Relaxed structures from a DFT study of these cases:
- the close-packed steps (A and B in turn) on the (0001) surface of Ti (P63/mmc); unreconstructed, one layer high, from the vicinal (01-16) surface with terraces 7.5 Å wide
- the (01-16) surface of Ti (P63/mmc); unreconstructed, vicinal to (0001)

They can include metastable forms, forms that only their symmetry keeps from distorting, and reference structures, such as a clean host or a free molecule. Many lattices were held, and may come from another functional.

A slab (48 Ti atoms), relaxed in PBEsol:
48
Lattice="2.8997 0 0 0 15.751 0 0 0 29.1" pbc="T T F"
Ti 2.175 7.455 6.19
Ti 2.175 0.147 6.474
Ti 0.725 9.716 6.762
Ti 0.725 2.568 7.043
Ti 2.175 12.353 7.469
Ti 2.175 5.159 7.761
Ti 0.725 14.66 8.326
Ti 0.725 7.499 8.464
Ti 2.175 1.339 8.977
Ti 2.175 10.035 9.035
Ti 0.725 3.715 9.587
Ti 0.725 12.372 9.829
Ti 2.175 6.052 10.451
Ti 2.175 14.764 10.74
Ti 0.725 8.491 11.12
Ti 0.725 1.429 11.424
Ti 2.175 10.877 11.821
Ti 2.175 3.808 12.114
Ti 0.725 13.252 12.59
Ti 0.725 6.218 12.878
Ti 2.175 15.682 13.347
Ti 2.175 8.607 13.543
Ti 0.725 2.359 14.061
Ti 0.725 11.004 14.272
Ti 2.175 4.747 14.828
Ti 2.175 13.392 15.039
Ti 0.725 7.144 15.557
Ti 0.725 0.069 15.753
Ti 2.175 9.533 16.222
Ti 2.175 2.499 16.51
Ti 0.725 11.943 16.986
Ti 0.725 4.874 17.279
Ti 2.175 14.323 17.676
Ti 2.175 7.26 17.98
Ti 0.725 0.987 18.36
Ti 0.725 9.699 18.649
Ti 2.175 3.379 19.271
Ti 2.175 12.036 19.513
Ti 0.725 5.717 20.065
Ti 0.725 14.412 20.123
Ti 2.175 8.252 20.636
Ti 2.175 1.091 20.774
Ti 0.725 10.592 21.339
Ti 0.725 3.398 21.631
Ti 2.175 13.183 22.057
Ti 2.175 6.035 22.338
Ti 0.725 15.604 22.626
Ti 0.725 8.296 22.91

A slab (34 Ti atoms), relaxed in PBEsol:
34
Lattice="2.8997 0 0 0 15.751 0 0 0 24" pbc="T T F"
Ti 0 0.081 6.212
Ti 0 8.559 6.477
Ti 1.45 2.348 6.748
Ti 1.45 10.988 7.059
Ti 0 4.997 7.467
Ti 0 13.548 7.795
Ti 1.45 7.303 8.312
Ti 1.45 0.14 8.483
Ti 0 2.679 9.015
Ti 0 9.745 8.976
Ti 1.45 12.112 9.626
Ti 1.45 5.008 9.833
Ti 0 14.446 10.503
Ti 0 7.416 10.722
Ti 1.45 1.135 11.104
Ti 1.45 9.857 11.448
Ti 0 3.538 11.836
Ti 0 12.213 12.164
Ti 1.45 5.894 12.552
Ti 1.45 14.616 12.896
Ti 0 8.335 13.278
Ti 0 1.305 13.497
Ti 1.45 10.743 14.167
Ti 1.45 3.639 14.374
Ti 0 6.006 15.024
Ti 0 13.072 14.985
Ti 1.45 15.611 15.517
Ti 1.45 8.448 15.688
Ti 0 2.203 16.205
Ti 0 10.754 16.533
Ti 1.45 4.763 16.941
Ti 1.45 13.403 17.252
Ti 0 7.192 17.523
Ti 0 15.67 17.788
